Relaxed structures: amorphous SiO2/HfO2 with an oxide layer of 75% Ra and 25% Ce

Each slab has the added oxide between SiO2 below and HfO2 above. Learned potentials melted, quenched and relaxed it. DFT then relaxed only its middle, for up to 12 steps.

A slab (Ce2Hf24O106Ra6Si24), relaxed in r2SCAN:
162
Lattice="10.5 0 0 0 10.5 0 0 0 30" pbc="T T F"
O 8.038 7.598 5.259
O 1.297 8.131 5.345
O 9.515 9.741 5.282
O 1.598 0.231 5.509
O 1.614 5.299 5.462
O 8.597 4.931 5.645
O 6.602 9.758 5.738
O 2.584 2.646 5.759
Si 0.568 9.525 5.842
Si 8.099 9.102 5.889
O 4.185 0.449 6.22
Si 8.619 6.443 6.223
Si 1.216 6.733 6.186
Si 2.69 1.112 6.342
O 0.085 3.268 6.257
Si 1.607 3.85 6.267
O 10.165 6.702 6.625
Si 9.147 3.828 6.721
O 7.977 2.748 6.886
Si 5.559 10.349 6.878
O 2.138 6.81 7.521
O 8.351 9.051 7.501
O 0.426 9.484 7.469
O 6.371 1.012 7.625
O 7.773 6.522 7.596
O 2.039 4.202 7.785
O 2.243 1.185 7.911
O 9.152 0.88 8.086
Si 7.746 1.691 8.082
O 5.19 9.317 8.11
O 9.245 4.48 8.229
Si 9.56 9.828 8.256
Si 2.451 5.575 8.533
O 4.404 2.932 8.649
Si 8.066 5.465 8.776
O 4.051 5.562 8.779
O 6.657 4.666 8.856
Si 3.146 1.944 9.078
Si 5.081 4.339 9.244
Si 4.718 9.825 9.613
O 7.513 1.915 9.682
O 3.693 0.574 9.765
O 10.011 9.488 9.802
O 1.592 5.781 9.859
O 2.196 2.754 10.07
O 8.288 6.268 10.151
O 3.914 8.572 10.267
O 5.967 10.405 10.49
O 5.105 4.069 10.841
Si 6.989 1.069 10.97
O 10.13 3.139 11.155
O 5.895 7.176 11.177
Ce 1.028 9.328 11.343
Si 1.216 2.943 11.355
Si 1.957 5.876 11.442
Si 7.37 6.57 11.471
O 3.521 6.25 11.604
Si 4.375 7.633 11.573
O 8.038 0.144 11.838
O 1.169 7.236 11.947
O 6.695 2.32 12.01
Si 6.067 3.878 12.132
O 1.712 4.391 12.065
O 7.171 5.089 12.142
O 1.245 1.527 12.191
O 8.133 7.793 12.228
O 4.07 8.528 12.835
Si 8.425 9.293 12.812
O 10.07 9.504 12.764
Ce 9.473 2.044 12.976
O 5.242 3.875 13.494
O 9.136 3.666 14.145
O 7.847 9.498 14.258
O 9.955 1.389 14.822
Si 4.936 4.688 14.894
O 5.571 6.147 14.977
Ra 5.306 8.901 15.013
O 3.379 4.63 15.283
Ra 1.642 6.596 15.537
Hf 9.48 3.066 16.057
O 5.603 3.675 16.106
O 1.442 9.301 16.549
O 0.058 4.681 16.584
Ra 9.513 9.962 16.602
O 7.693 2.022 16.679
O 7.99 4.542 16.849
O 3.683 7.779 16.82
Ra 2.938 2.571 16.982
Si 6.886 3.363 17.081
O 0.174 1.881 17.252
O 4.303 0.008 17.428
Ra 5.418 6.161 17.715
Hf 2.859 9.239 17.83
Hf 9.511 5.396 18.219
O 0.454 6.831 18.341
O 8.043 6.822 18.471
O 6.362 3.399 18.624
O 9.171 3.447 18.932
O 3.903 4.187 19.048
O 1.94 0.58 19.053
O 1.269 3.708 19.132
Hf 0.25 1.965 19.241
O 9.335 0.293 19.285
Ra 6.301 0.43 19.315
O 2.735 7.801 19.55
O 5.843 7.589 19.955
Hf 0.794 7.309 20.203
Hf 5.469 3.893 20.421
O 9.487 5.655 20.37
Hf 7.824 7.222 20.425
O 9.575 8.296 20.393
Hf 2.566 4.054 20.559
O 4.227 2.233 20.679
Hf 2.96 0.618 20.777
O 4.253 9.619 20.835
Hf 8.655 3.704 20.858
Hf 4.159 7.552 20.942
O 9.659 2.015 21.102
O 6.994 5.335 21.084
O 4.296 5.483 21.096
Hf 9.421 10.204 21.123
O 1.686 2.214 21.233
O 6.926 2.555 21.152
O 1.586 5.743 21.22
O 7.493 9.295 21.195
O 1.164 9.405 21.239
O 2.921 0.458 22.848
O 2.921 7.458 22.847
O 8.171 0.458 22.852
O 2.919 3.958 22.85
O 8.171 3.958 22.854
O 8.173 7.457 22.853
O 0.393 0.458 23.041
O 5.643 0.458 23.045
O 0.391 3.959 23.045
O 5.641 3.956 23.044
O 0.392 7.459 23.044
O 5.645 7.457 23.044
Hf 1.507 2.209 23.331
Hf 6.759 2.208 23.337
Hf 1.506 5.71 23.331
Hf 6.758 5.706 23.335
Hf 1.508 9.208 23.329
Hf 6.759 9.207 23.334
Hf 4.171 0.456 24.434
Hf 9.424 0.456 24.435
Hf 4.17 3.955 24.435
Hf 9.421 3.957 24.438
Hf 4.171 7.457 24.431
Hf 9.422 7.458 24.437
O 2.876 2.21 24.806
O 8.127 2.21 24.812
O 2.875 5.712 24.805
O 8.126 5.709 24.811
O 2.877 9.211 24.804
O 8.127 9.21 24.81
O 0.069 2.206 24.858
O 5.318 2.207 24.861
O 0.068 5.708 24.859
O 5.316 5.706 24.857
O 0.07 9.208 24.857
O 5.318 9.206 24.857

A slab (Ce2Hf24O106Ra6Si24), relaxed in r2SCAN:
162
Lattice="10.5 0 0 0 10.5 0 0 0 30" pbc="T T F"
O 3.55 8.438 5.29
O 6.117 7.909 5.352
O 8.722 7.001 5.523
O 0.806 8.001 5.485
O 2.307 5.9 5.731
O 5.354 0.035 5.949
Si 2.321 7.546 5.912
O 6.654 5.325 5.992
Si 4.986 8.916 5.977
Si 7.18 6.887 6.082
O 6.625 2.439 6.354
Si 10.06 7.42 6.389
O 7.717 10.283 6.818
Si 6.469 0.862 6.874
O 0.992 3.598 6.925
Si 6.401 3.985 6.935
Si 1.484 5.181 6.98
O 0.138 6.085 7.149
O 9.618 8.591 7.441
O 4.889 4.062 7.505
O 2.421 7.739 7.527
O 7.299 7.582 7.568
O 4.834 8.659 7.583
Si 8.091 9.01 7.805
O 7.447 4.266 8.134
O 2.571 5.163 8.206
Si 1.266 2.675 8.26
O 0.709 1.144 8.373
Si 3.432 8.661 8.377
O 2.777 10.134 8.37
O 6.251 1.048 8.499
O 2.889 2.609 8.451
Si 3.678 4.028 8.571
O 7.464 9.342 9.224
Si 1.584 0.19 9.342
O 0.77 3.639 9.483
Si 7.193 0.352 9.678
Si 7.722 4.561 9.703
O 0.511 9.574 9.848
O 3.503 8.109 9.887
O 7.981 6.11 10.081
O 8.77 0.61 10.159
O 3.978 4.085 10.159
O 8.931 3.684 10.364
O 5.23 6.275 10.385
O 6.495 3.939 10.54
O 1.904 1.075 10.656
Si 10.436 4.256 10.683
Si 9.71 9.824 10.764
O 10.343 5.867 10.927
Si 5.177 4.779 10.983
Si 4.576 7.612 11.013
O 9.118 8.339 10.992
O 5.77 8.714 11.042
O 6.506 0.592 11.134
Si 8.95 6.736 11.266
O 4.056 0.161 11.38
Si 5.425 10.05 11.877
Si 2.691 0.704 12.055
O 0.453 3.624 12.095
O 9.989 0.017 12.232
O 4.084 7.509 12.538
O 5.135 4.834 12.561
O 1.975 9.818 12.627
Ce 7.923 1.825 12.661
O 8.409 6.467 12.762
O 2.83 1.764 13.193
O 6.377 2.604 13.318
Si 0.538 9.807 13.328
O 5.592 9.865 13.443
O 8.715 3.796 13.459
Si 10.306 3.932 13.558
O 10.416 8.391 13.628
Ra 3.051 4.231 14.025
Ce 6.81 5.01 14.097
O 0.262 5.327 14.175
Hf 4.76 8.157 14.434
O 8.72 1.133 14.549
O 0.344 2.79 14.571
O 0.627 0.187 14.687
Hf 9.818 6.956 14.808
O 5.368 6.317 14.987
Si 10.185 1.415 15.209
O 3.12 8.295 15.468
O 8.056 6.449 15.659
O 6.659 3.873 15.861
O 6.068 8.693 15.864
Ra 3.011 0.484 16.291
O 3.801 3.112 16.34
O 2.28 5.284 16.315
O 0.398 7.289 16.343
O 10.134 1.542 16.765
Ra 7.652 0.119 16.971
Hf 2.377 7.157 17.038
Ra 9.133 4.21 17.1
Hf 6.329 7.09 17.089
Hf 5.582 3.076 17.412
O 5.283 1.164 17.524
O 4.45 6.974 17.601
Hf 2.621 3.953 17.79
O 2.037 8.748 18.398
O 2.291 1.899 18.506
O 7.336 2.556 18.476
O 0.684 3.839 18.544
O 6.93 5.547 18.473
O 7.024 8.457 18.485
O 4.364 3.848 18.837
O 2.205 5.815 18.808
O 9.547 6.159 19.466
O 9.599 1.152 19.587
O 9.663 8.957 19.73
Hf 0.789 2.133 19.779
Hf 0.703 5.32 20.089
Hf 1.062 8.968 20.055
Ra 4.304 1.267 20.211
Hf 7.914 5.347 20.234
Ra 4.403 6.199 20.207
Hf 7.825 8.899 20.248
Hf 8.07 2.149 20.287
O 9.372 3.749 20.381
O 7.035 0.238 20.728
O 1.576 0.3 20.757
O 1.606 3.646 20.91
O 6.774 3.733 20.897
O 7.042 7.136 20.89
O 1.422 7.171 20.877
O 2.99 1.961 22.507
O 8.24 1.958 22.506
O 2.991 5.45 22.506
O 8.24 5.455 22.505
O 2.994 8.951 22.501
O 8.246 8.953 22.505
O 0.461 1.954 22.696
O 5.711 1.955 22.7
O 0.462 5.453 22.697
O 5.712 5.453 22.702
O 0.466 8.954 22.704
O 5.717 8.952 22.694
Hf 1.577 0.205 22.986
Hf 6.829 0.205 22.982
Hf 1.581 3.704 22.988
Hf 6.83 3.704 22.988
Hf 1.581 7.202 22.983
Hf 6.832 7.203 22.987
Hf 4.243 1.954 24.092
Hf 9.492 1.954 24.09
Hf 4.243 5.452 24.093
Hf 9.494 5.453 24.091
Hf 4.246 8.951 24.085
Hf 9.493 8.953 24.093
O 0.137 0.205 24.515
O 2.946 0.206 24.457
O 5.387 0.201 24.507
O 8.194 0.207 24.458
O 0.141 3.701 24.514
O 2.947 3.711 24.466
O 5.391 3.7 24.517
O 8.198 3.711 24.463
O 0.142 7.201 24.513
O 2.95 7.204 24.456
O 5.393 7.205 24.514
O 8.2 7.206 24.463

A slab (Ce2Hf24O106Ra6Si24), relaxed in r2SCAN:
162
Lattice="10.5 0 0 0 10.5 0 0 0 30" pbc="T T F"
O 10.174 3.996 5.317
O 0.719 6.55 5.385
O 10.313 9.225 5.477
O 7.575 3.194 5.619
O 9.475 1.37 5.708
O 2.319 4.42 5.695
O 6.128 1.006 5.795
Si 0.816 5 5.949
Si 9.132 2.937 6.025
O 4.923 3.544 5.97
Si 0.765 8.012 6.088
O 2.261 8.677 6.148
O 4.152 6.164 6.237
Si 6.217 2.586 6.296
Si 10.264 0.127 6.362
O 5.412 8.695 6.372
O 3.888 0.28 6.548
Si 3.755 4.588 6.468
O 1.303 0.606 6.578
Si 5.433 10.312 6.689
Si 2.505 10.096 6.951
Si 4.936 7.294 7.114
O 0.504 5.069 7.547
O 9.269 3.171 7.629
O 6.242 6.45 7.561
O 0.287 7.834 7.633
O 9.679 10.195 7.825
O 6.409 2.52 7.921
O 3.454 4.271 8.032
O 8.171 8.088 7.982
O 6.099 10.469 8.172
Si 9.75 4.507 8.415
O 4.032 7.667 8.418
Si 9.619 8.668 8.383
O 8.523 5.543 8.541
O 2.544 9.824 8.543
Si 7.463 6.754 8.554
Si 6.594 1.3 8.982
Si 3.123 8.585 9.375
Si 3.15 3.838 9.524
O 2.081 2.615 9.554
O 7.934 0.611 9.703
O 10.288 4.047 9.888
O 10.009 8.54 9.934
O 2.095 7.498 10.03
O 7.069 2.916 10.095
O 6.949 6.977 10.079
O 5.356 1.042 10.204
O 10.361 1.355 10.265
O 4.529 3.728 10.284
O 2.31 5.009 10.327
Si 0.687 2.707 10.387
O 4.451 6.463 10.735
O 3.761 9.172 10.748
Si 2.879 6.401 10.944
Si 8.871 0.997 10.958
Si 5.96 3.472 11.039
Si 5.963 6.439 11.228
Si 10.292 8.863 11.495
O 6.402 4.946 11.693
Si 5.016 1.098 11.773
O 9.271 10.083 11.828
O 0.972 3.149 11.925
O 1.295 9.53 11.903
O 3.38 0.837 12.042
Si 2.919 9.767 12.021
O 8.604 2.031 12.126
Ce 0.458 5.276 12.148
O 5.458 2.573 12.324
O 10.075 7.484 12.332
O 2.346 6.387 12.461
O 6.066 7.325 12.573
O 5.752 0.035 12.769
O 3.47 9.067 13.377
Ra 10.428 1.414 13.74
Hf 5.586 8.859 13.735
O 0.141 4.987 14.05
Ra 7.98 6.048 13.974
O 7.42 8.775 14.567
Ra 1.78 7.761 15.095
O 0.008 9.701 15.517
O 4.913 8.526 15.628
O 1.725 1.683 16.083
O 9.319 7.082 16.148
O 8.846 1.095 16.166
Ce 8.486 9.129 16.38
O 8.573 3.788 16.538
Ra 4.196 0.519 16.602
Ra 1.788 4.233 16.644
O 6.73 6.247 16.559
O 3.426 6.348 16.897
Hf 0.618 0.341 17.012
Si 8.638 2.303 17.199
Hf 5.076 7.245 17.221
Hf 8.535 5.664 17.278
O 2.13 9.728 17.355
O 10.466 5.444 18.018
O 10.048 2.213 18.111
O 7.418 2.03 18.212
O 7.4 8.825 18.25
O 4.652 8.889 18.429
O 9.858 9.701 18.352
O 4.728 2.21 18.761
O 5.287 5.967 19.082
O 8.315 5.933 19.247
O 2.442 4.048 19.33
O 1.67 1.42 19.73
Hf 6.392 2.034 19.889
Hf 10.394 5.859 19.909
O 1.734 6.58 19.863
Hf 8.581 9.237 19.92
Ra 1.855 9.165 19.961
Hf 10.413 2.148 20.062
Hf 3.336 2.446 20.141
Hf 3.474 5.709 20.087
Hf 5.526 9.162 20.144
O 7.038 0.12 20.231
O 7.077 3.795 20.417
Hf 6.759 5.761 20.453
O 6.992 7.838 20.605
O 9.702 0.455 20.719
O 4.508 0.562 20.716
O 10.111 4.022 20.72
O 9.823 7.694 20.657
O 4.471 4.05 20.838
O 4.288 7.578 20.808
O 3.101 2.292 22.359
O 8.352 2.294 22.364
O 3.092 5.778 22.362
O 8.342 5.778 22.364
O 3.099 9.282 22.361
O 8.351 9.282 22.362
O 0.375 2.284 22.554
O 5.626 2.287 22.557
O 0.369 5.78 22.558
O 5.618 5.786 22.563
O 0.375 9.279 22.55
O 5.621 9.283 22.558
Hf 4.511 0.537 22.846
Hf 9.762 0.531 22.844
Hf 4.505 4.035 22.849
Hf 9.752 4.031 22.85
Hf 4.505 7.534 22.849
Hf 9.757 7.529 22.846
Hf 1.843 2.283 23.942
Hf 7.094 2.286 23.946
Hf 1.838 5.779 23.946
Hf 7.089 5.784 23.95
Hf 1.841 9.279 23.942
Hf 7.092 9.283 23.944
O 3.133 0.535 24.31
O 8.385 0.536 24.311
O 3.129 4.032 24.32
O 8.379 4.035 24.325
O 3.13 7.531 24.317
O 8.382 7.532 24.315
O 0.694 0.529 24.369
O 5.945 0.535 24.372
O 0.687 4.03 24.376
O 5.938 4.035 24.378
O 0.69 7.532 24.374
O 5.94 7.538 24.379

A slab (Ce2Hf24O106Ra6Si24), relaxed in r2SCAN:
162
Lattice="10.5 0 0 0 10.5 0 0 0 30" pbc="T T F"
O 3.506 0.895 5.215
O 6.03 0.002 5.343
O 8.492 1.073 5.443
O 0.724 1.404 5.366
O 3.828 8.836 5.654
Si 4.524 10.298 5.878
Si 2.151 1.126 6.098
Si 9.848 1.529 6.223
O 1.508 7.546 6.216
Si 7.138 0.727 6.288
O 4.62 3.964 6.328
O 7.426 4.479 6.272
O 1.972 4.996 6.424
O 9.909 5.659 6.506
O 9.697 3.078 6.629
Si 2.565 8.672 6.699
O 1.912 10.171 6.82
O 6.497 2.115 6.859
Si 6.124 3.7 6.93
Si 0.924 6.165 6.89
O 2.488 2.455 6.994
Si 3.104 3.962 6.995
Si 8.919 4.444 6.977
O 4.598 0.019 7.516
O 9.974 0.565 7.536
O 7.571 10.186 7.472
O 3.237 8.404 8.173
Si 8.942 10.105 8.354
O 6.092 4.233 8.474
O 3.309 4.565 8.46
O 0.801 6.593 8.459
O 8.658 4.427 8.596
O 9.435 8.549 8.588
Si 4.135 9.627 8.801
Si 0.014 7.636 9.464
O 5.285 0.24 9.694
O 4.969 8.404 9.726
O 2.854 10.331 9.662
O 8.317 10.4 9.795
Si 6.206 4.676 9.999
Si 8.906 3.815 10.104
Si 3.411 4.569 10.075
O 9.041 2.196 10.232
O 6.112 6.298 10.256
O 0.983 8.62 10.293
O 3.397 6.165 10.429
O 9.412 7.064 10.522
O 4.869 4.063 10.624
Si 4.697 7.11 10.623
O 7.495 4.205 10.805
Si 1.939 9.826 10.869
Si 8.269 0.996 11.024
O 2.506 3.564 10.963
O 10.106 4.392 10.998
Ce 7.758 8.307 11.023
Si 5.394 0.734 11.178
O 6.791 1.566 11.367
O 1.016 0.511 11.511
O 4.179 1.601 11.773
O 2.882 9.213 12.063
O 8.596 10.347 12.118
Si 3.243 2.809 12.249
O 4.826 7.502 12.197
O 5.548 9.937 12.197
Si 10.21 4.116 12.627
O 10.106 2.464 12.832
O 7.793 7.355 12.793
Si 4.345 8.974 12.808
Si 0.748 1.247 12.977
O 1.056 4.677 13.241
O 2.126 2.14 13.259
O 3.951 3.812 13.292
O 8.886 4.891 13.274
Si 8.688 6.435 13.865
O 0.53 0.211 14.148
O 10.027 7.207 14.19
O 4.182 9.104 14.362
Hf 2.434 4.296 14.704
Ra 8.554 9.654 14.715
Ra 6.228 4.277 14.762
Ra 1.711 8.301 15.011
O 7.777 6.423 15.225
O 3.964 5.272 15.623
O 1.385 5.682 15.851
O 9.295 4.221 16.241
O 8.884 1.162 16.338
O 2.398 3.176 16.295
O 6.308 10.168 16.409
Ra 3.905 0.835 16.521
Ce 9.683 5.985 16.8
O 6.117 2.636 16.869
O 9.987 8.182 16.97
Hf 2.812 5.42 17.348
Hf 7.321 1.007 17.374
O 2.915 7.404 17.501
Ra 0.164 2.483 17.699
Ra 5.948 7.87 17.719
O 7.435 4.786 18.521
O 1.119 5.006 18.476
O 4.403 4.83 18.579
O 8.073 10.019 18.707
Hf 5.97 3.398 18.773
O 4.02 9.643 18.754
O 0.926 9.962 18.75
Hf 9.658 8.706 18.897
O 4.826 1.755 19.028
O 8.499 7.103 19.024
O 7.439 2.032 19.224
Hf 2.395 8.485 19.174
O 0.583 7.495 19.721
O 2.499 1.585 20.216
O 2.944 6.883 20.212
Hf 4.239 0.423 20.334
O 9.824 1.675 20.292
Hf 7.738 5.69 20.253
O 5.999 6.807 20.254
Hf 1.015 5.628 20.41
Hf 0.916 0.571 20.541
Hf 8.045 0.579 20.48
Hf 4.412 5.612 20.517
O 6.082 4.241 20.82
O 9.643 4.898 20.811
O 9.579 9.642 20.888
O 6.147 10.235 20.877
O 2.621 4.488 20.978
O 2.577 9.588 20.952
O 0.878 0.419 22.573
O 4.373 0.417 22.577
O 7.877 0.418 22.579
O 0.88 5.668 22.569
O 4.365 5.668 22.57
O 7.869 5.667 22.565
O 0.879 3.141 22.772
O 4.376 3.141 22.77
O 7.881 3.142 22.767
O 0.873 8.393 22.765
O 4.372 8.392 22.771
O 7.874 8.392 22.762
Hf 2.627 4.259 23.058
Hf 6.126 4.258 23.051
Hf 9.63 4.256 23.054
Hf 2.622 9.509 23.058
Hf 6.124 9.509 23.061
Hf 9.625 9.509 23.057
Hf 0.879 1.67 24.161
Hf 4.378 1.672 24.161
Hf 7.879 1.675 24.161
Hf 0.873 6.923 24.155
Hf 4.37 6.92 24.155
Hf 7.872 6.922 24.15
O 2.625 0.378 24.533
O 6.127 0.379 24.534
O 9.632 0.379 24.531
O 2.623 5.629 24.532
O 6.12 5.628 24.52
O 9.623 5.631 24.521
O 2.629 2.821 24.588
O 6.13 2.821 24.581
O 9.628 2.822 24.588
O 2.619 8.072 24.584
O 6.125 8.069 24.583
O 9.62 8.071 24.582

A slab (Ce2Hf24O106Ra6Si24), relaxed in r2SCAN:
162
Lattice="10.5 0 0 0 10.5 0 0 0 30" pbc="T T F"
O 4.682 3.587 5.402
O 3.889 1.062 5.486
O 7.399 4.626 5.514
O 5.248 6.187 5.48
O 4.439 8.883 5.576
O 2.062 2.992 5.839
O 0.279 1.008 5.919
Si 5.783 4.693 5.897
Si 3.622 2.554 6.125
O 9.86 3.636 6.09
O 9.553 6.292 6.248
O 8.658 9.953 6.175
Si 5.192 7.603 6.274
Si 4.602 10.347 6.284
Si 0.587 2.57 6.411
Si 8.778 4.847 6.415
O 6.201 0.14 6.451
O 6.732 8.081 6.551
O 0.325 8.695 6.686
Si 10.162 10.208 6.716
Si 7.301 9.563 6.954
Si 10.303 7.266 7.34
O 5.727 4.439 7.49
O 4.367 7.405 7.645
O 3.867 2.398 7.745
O 4.069 10.345 7.829
O 0.714 2.523 8.026
O 8.222 4.952 7.961
O 1.017 6.368 7.956
O 10.142 0.188 8.27
Si 6.739 4.906 8.648
O 9.318 7.638 8.584
O 7.586 9.566 8.556
Si 4.22 1.172 8.771
Si 10.347 1.604 9.037
Si 4.479 6.776 9.118
O 3.228 5.741 9.325
O 5.933 6.135 9.297
O 8.977 2.39 9.403
Si 1.69 6.32 9.393
O 5.653 1.146 9.544
Si 8.449 8.619 9.587
O 3.075 1.265 9.901
O 6.852 3.894 9.883
O 1.842 7.876 9.919
O 0.733 5.317 10.185
O 4.359 7.786 10.419
O 0.407 1.003 10.479
Si 8.134 3.155 10.543
O 7.575 7.655 10.48
O 9.109 9.682 10.647
Si 6.082 1.017 11.126
Si 2.935 8.29 11.077
O 9.015 4.281 11.291
Si 3.222 0.93 11.477
O 7.288 2.099 11.48
Si 10.266 10.377 11.546
Si 10.465 5.01 11.564
O 3.225 9.808 11.572
O 6.382 10.14 11.793
O 4.7 1.566 11.916
O 0.583 9.059 12.118
O 0.839 3.872 12.254
Ra 5.041 4.451 12.346
O 10.385 6.44 12.33
O 2.49 7.378 12.352
O 2.156 1.552 12.476
Ce 7.036 8.01 12.582
O 9.886 0.748 12.855
Si 0.903 7.626 12.896
Si 1.661 2.933 13.249
O 6.903 5.987 13.199
O 2.932 3.704 13.753
O 8.269 8.991 13.786
Si 10.305 1.056 14.44
O 0.602 2.551 14.411
O 0.929 7.6 14.47
O 5.488 8.216 14.551
Ra 6.548 0.387 14.676
O 5.8 4.502 14.946
O 0.781 10.494 15.101
O 8.91 1.23 15.273
Hf 6.025 6.44 15.431
Ra 3.031 8.955 15.625
Ra 3.456 3.782 16.144
Ra 8.444 3.819 16.086
Ra 9.492 8.753 16.112
O 4.396 0.94 16.272
O 7.702 6.431 16.518
O 4.331 6.378 16.555
O 6.466 2.353 18.177
Ce 4.419 1.003 18.286
O 2.399 2.312 18.291
O 9.582 2.283 18.346
O 2.47 7.524 18.341
O 2.383 10.201 18.323
O 6.103 5.03 18.401
O 9.662 5.005 18.377
O 6.085 7.538 18.422
O 9.676 7.506 18.417
O 6.399 10.221 18.372
O 9.593 10.267 18.422
O 2.524 5.015 18.453
Hf 4.325 6.353 18.64
Hf 7.814 6.372 18.656
Hf 0.832 1.097 18.79
Hf 7.92 1.084 18.882
Hf 0.849 6.327 18.905
O 4.416 2.599 19.917
Hf 2.617 3.628 19.929
Hf 6.128 3.679 19.889
Hf 9.597 3.685 19.947
Hf 2.58 8.944 19.915
Hf 6.087 8.94 19.934
Hf 9.606 8.904 19.98
O 4.299 7.806 20.101
O 7.857 7.811 20.138
O 0.822 2.527 20.244
O 7.873 2.521 20.292
O 7.876 5.068 20.332
O 0.851 7.776 20.303
O 4.354 10.281 20.314
O 0.822 5.043 20.433
O 4.341 5.068 20.359
O 0.833 10.328 20.404
O 7.895 10.317 20.45
O 2.599 3.913 22.068
O 6.097 3.912 22.068
O 9.592 3.914 22.071
O 2.608 9.163 22.064
O 6.109 9.162 22.069
O 9.603 9.165 22.065
O 2.601 1.192 22.258
O 6.102 1.191 22.265
O 9.601 1.195 22.262
O 2.602 6.441 22.262
O 6.104 6.442 22.264
O 9.603 6.442 22.263
Hf 0.851 0.079 22.544
Hf 4.351 0.078 22.548
Hf 4.352 5.328 22.549
Hf 7.852 0.078 22.551
Hf 0.851 5.328 22.551
Hf 7.851 5.327 22.552
Hf 2.598 2.663 23.651
Hf 6.098 2.666 23.654
Hf 9.598 2.664 23.655
Hf 2.605 7.916 23.65
Hf 6.106 7.915 23.655
Hf 9.605 7.915 23.652
O 0.844 3.96 24.025
O 4.347 3.963 24.026
O 7.842 3.96 24.029
O 0.854 9.211 24.017
O 4.356 9.214 24.026
O 7.857 9.211 24.027
O 0.851 1.517 24.075
O 4.346 1.52 24.074
O 7.85 1.517 24.079
O 0.855 6.769 24.078
O 4.354 6.772 24.074
O 7.856 6.768 24.079

A slab (Ce2Hf24O106Ra6Si24), relaxed in r2SCAN:
162
Lattice="10.5 0 0 0 10.5 0 0 0 30" pbc="T T F"
O 6.951 3.549 5.292
O 6.337 0.711 5.362
O 8.089 6.135 5.617
O 4.456 2.57 5.662
O 9.718 8.455 5.674
Si 6.037 2.273 5.803
O 7.079 8.586 5.844
O 1.895 8.942 5.826
O 0.237 0.528 5.969
Si 8.378 7.651 6.209
O 2.039 2.406 6.299
Si 7.242 4.876 6.264
Si 0.393 9.435 6.268
O 4.548 9.423 6.333
Si 6.135 9.835 6.283
O 3.613 6.975 6.353
O 5.799 5.492 6.658
Si 3.227 8.515 6.681
O 9.952 2.892 6.79
Si 0.662 1.818 6.875
Si 3.451 2.865 6.918
O 3.433 4.455 7.2
Si 4.321 5.8 7.224
O 6.229 2.314 7.401
O 8.01 4.345 7.609
O 8.595 7.397 7.797
O 6.647 10.227 7.78
O 0.296 9.447 7.881
Si 8.977 3.139 8.072
O 3.767 2.085 8.335
O 2.76 8.645 8.255
Si 6.831 1.205 8.401
O 0.946 1.65 8.486
O 8.358 1.677 8.504
O 4.397 6.359 8.72
Si 1.286 8.733 8.942
O 0.512 7.299 9.119
Si 9.389 7.442 9.207
O 9.814 3.456 9.417
O 5.906 1.357 9.708
Si 4.363 1.832 9.815
O 9.252 8.918 9.842
Si 0.22 2.171 9.856
O 8.812 6.31 10.184
Si 4.921 6.713 10.208
O 5.453 8.278 10.351
O 1.504 9.481 10.358
O 6.231 5.795 10.524
O 3.548 0.647 10.586
O 9.831 0.999 10.607
O 4.334 3.182 10.71
O 1.357 2.763 10.835
Si 9.072 10.066 10.938
O 7.445 10.156 10.977
Si 7.623 6.165 11.291
O 3.73 6.448 11.292
Si 2.488 10.243 11.396
Si 6.495 8.92 11.45
O 7.433 7.671 11.929
Si 4.495 3.264 12.333
O 1.584 0.724 12.355
Si 1.613 2.401 12.399
O 8.037 5.145 12.437
O 3.109 9.182 12.425
O 9.638 9.659 12.394
O 5.686 9.531 12.703
O 5.712 2.401 12.881
O 3.047 2.847 12.931
O 4.844 4.782 12.886
Si 3.768 6.06 12.904
O 0.347 2.678 13.314
Hf 10.027 0.804 13.544
Si 4.349 8.997 13.48
O 2.438 5.599 13.647
O 4.481 7.357 13.637
Ra 10.444 7.281 13.903
O 8.291 1.643 14.027
Ce 7.086 3.776 13.972
O 4.301 9.8 14.848
O 0.265 0.174 15.116
Ce 6.64 0.435 15.258
O 7.236 9.025 15.383
O 6.318 2.669 15.624
O 7.344 5.189 15.568
O 2.056 7.291 15.723
Hf 2.408 4.935 15.816
O 10.439 5.485 15.928
O 1.959 3.098 16.004
O 4.371 4.767 15.995
Ra 9.91 2.678 16.353
Ra 4.856 7.447 16.544
O 9.579 7.916 16.568
Ra 2.597 0.554 16.818
O 8.063 0.594 16.83
Hf 8.723 5.854 17.067
Hf 5.976 4.051 17.201
Hf 0.873 7.267 17.256
Hf 8.001 9.126 17.415
O 5.946 9.543 17.725
O 2.086 5.603 17.804
O 7.481 7.185 17.844
O 7.953 4.152 17.876
O 5.553 2.538 18.398
O 5.358 5.521 18.405
O 1.33 8.829 18.377
O 0.191 1.867 18.635
O 10.206 6.019 18.62
O 3.03 1.609 19.279
O 3.812 9.393 19.425
O 7.9 9.54 19.395
Hf 5.756 9.369 19.728
Ra 8.164 1.919 19.763
Hf 1.511 5.544 19.806
O 3.071 6.885 20.049
Hf 1.341 2.066 20.108
Hf 4.616 2.43 20.137
O 3.249 4.165 20.119
Hf 4.69 5.699 20.234
Hf 2.08 8.889 20.203
Ra 8.567 7.132 20.46
O 5.762 0.667 20.651
O 0.649 3.922 20.711
O 5.828 7.463 20.659
O 1.078 0.194 20.773
O 5.845 3.961 20.784
O 0.772 7.33 20.759
O 4.5 2.148 22.397
O 9.751 2.148 22.39
O 4.501 5.647 22.398
O 9.751 5.649 22.392
O 4.502 9.147 22.397
O 9.752 9.147 22.392
O 1.779 2.143 22.592
O 7.027 2.143 22.593
O 1.779 5.643 22.59
O 7.027 5.644 22.592
O 1.78 9.143 22.589
O 7.029 9.142 22.593
Hf 0.667 0.393 22.876
Hf 5.916 0.392 22.881
Hf 0.666 3.893 22.875
Hf 5.915 3.893 22.881
Hf 0.666 7.393 22.875
Hf 5.915 7.393 22.881
Hf 3.251 2.142 23.982
Hf 8.504 2.142 23.976
Hf 3.251 5.642 23.981
Hf 8.503 5.643 23.977
Hf 3.251 9.141 23.98
Hf 8.504 9.141 23.979
O 9.798 0.396 24.349
O 9.798 3.894 24.347
O 9.799 7.396 24.349
O 2.107 0.392 24.404
O 4.547 0.395 24.353
O 7.358 0.392 24.404
O 2.106 3.894 24.403
O 4.547 3.895 24.355
O 7.358 3.893 24.403
O 2.106 7.393 24.402
O 4.547 7.396 24.355
O 7.358 7.392 24.405
